Relaxed crystal structures

Rb2Mg2Si2O7 (P-31m), relaxed in r2SCAN:
{"group": "P-31m", "cell": {"a": 5.169, "c": 6.681}, "sites": [["Rb", "2c", "1/3", "2/3", 0], ["Mg", "2d", "1/3", "2/3", 0.5], ["Si", "2e", 0, 0, 0.2594], ["O", "1a", 0, 0, 0], ["O", "6k", 0.3051, 0, 0.3231]]}

Rb2Sc2In2O7 (P-31m), relaxed in r2SCAN:
{"group": "P-31m", "cell": {"a": 5.562, "c": 7.334}, "sites": [["Rb", "2c", "1/3", "2/3", 0], ["Sc", "2d", "1/3", "2/3", 0.5], ["In", "2e", 0, 0, 0.2774], ["O", "1a", 0, 0, 0], ["O", "6k", 0.3615, 0, 0.3412]]}

K2Ca2Ge2O7 (P-31m), relaxed in r2SCAN:
{"group": "P-31m", "cell": {"a": 5.544, "c": 7.075}, "sites": [["K", "2c", "1/3", "2/3", 0], ["Ca", "2d", "1/3", "2/3", 0.5], ["Ge", "2e", 0, 0, 0.2528], ["O", "1a", 0, 0, 0], ["O", "6k", 0.308, 0, 0.3084]]}

K2Sr2Si2O7 (P-31m), relaxed in r2SCAN:
{"group": "P-31m", "cell": {"a": 5.599, "c": 7.115}, "sites": [["K", "2c", "1/3", "2/3", 0], ["Sr", "2d", "1/3", "2/3", 0.5], ["Si", "2e", 0, 0, 0.2336], ["O", "1a", 0, 0, 0], ["O", "6k", 0.2816, 0, 0.2929]]}
